Computed properties of Rb4ZrTiAs4 (I222)

Rb4ZrTiAs4 was built from Rb2TiSb2 (Ibam; itself a constructed crystal) by replacing 50% of the Ti by Zr in an ordered pattern, then replacing Sb by As.

How was it computed?
The geometry is from HSE06 (our DFT code, 420 eV cutoff) under symmetry constraints. Values from r2SCAN (our DFT code) follow a separate relaxation.

Computing times, on virtual CPUs of a shared AMD EPYC server
Method | k-points | One run
HSE06 (our DFT code) | 3×3×3 | 72 s on 2 CPUs
r2SCAN (our DFT code) | 5×5×5 | 2.2 min on 1 CPU
r2SCAN+SOC (our DFT code) | 5×5×5 | 1.9 min on 2 CPUs
DD-RSH-CAM (our DFT code) | 3×3×3 | 76 s on 2 CPUs
PBEsol+DMFT (w2dynamics) | 6×6×6 | not given
One run is the wall time to compute the 10-atom cell from scratch, at fixed geometry with those k-points, plus any analysis of its bands, orbitals and charges, which differs between methods. One run of DD-RSH-CAM (our DFT code) leaves out the run for its permittivity. Semilocal runs correct the energies, forces and stresses of HSE06 (our DFT code) for a coarse k-mesh, and a single run's time leaves them out. DMFT's k-points and times are for primitive cells, which can have fewer atoms, and one run covers its bands and all the iterations of its loop.

The HSE06 k-mesh is coarse, which can put its gap about 0.05 eV off.

What does the calculation predict?
Band gap (eV): HSE06 gives 1.04, r2SCAN gives 0.73
Formation energy (eV/atom): HSE06 gives −0.767, r2SCAN gives −0.849
Volume per atom (Å³): HSE06 gives 35.85, r2SCAN gives 35.68
Bulk modulus (GPa): HSE06 gives 21, r2SCAN gives 22

In HSE06 the gap is direct. LDA in the program VASP disagrees on the band gap, giving 0.36 eV. PBEsol in our DFT code disagrees on the band gap, giving 0.43 eV. Dynamical mean-field theory (PBEsol+DMFT in w2dynamics; U = 3.7 eV and J = 0.57 eV on Ti d; a static U of 2 eV on As p) describes the paramagnet at 600 K. Such results depend on U and J, and a gap is typically 0.6 eV off. The paramagnet is an insulator, whose states are 5% Ti d just below the gap and 51% just above. It has a gap of about 0.5 eV and no large unscreened d moment.

What is known of its stability?
At 0 K, PBEsol in our DFT code finds no imaginary vibration at the zone centre.

Where are the atoms?
The crystal is orthorhombic (I222). Its primitive cell in JSON:
{"lattice_angstrom": [[-3.8096, 6.9701, 3.3752], [3.8096, -6.9701, 3.3752], [3.8096, 6.9701, -3.3752]], "species": ["Zr", "Ti", "Rb", "Rb", "Rb", "Rb", "As", "As", "As", "As"], "fractional": [[0.75, 0.75, 0.0], [0.25, 0.25, 0.0], [0.8491, 0.6472, 0.4934], [0.1538, 0.3557, 0.5066], [0.6509, 0.1443, 0.7981], [0.3462, 0.8528, 0.2019], [0.5828, 0.6649, 0.2736], [0.3913, 0.3092, 0.7264], [0.9172, 0.1908, 0.082], [0.1087, 0.8351, 0.918]]}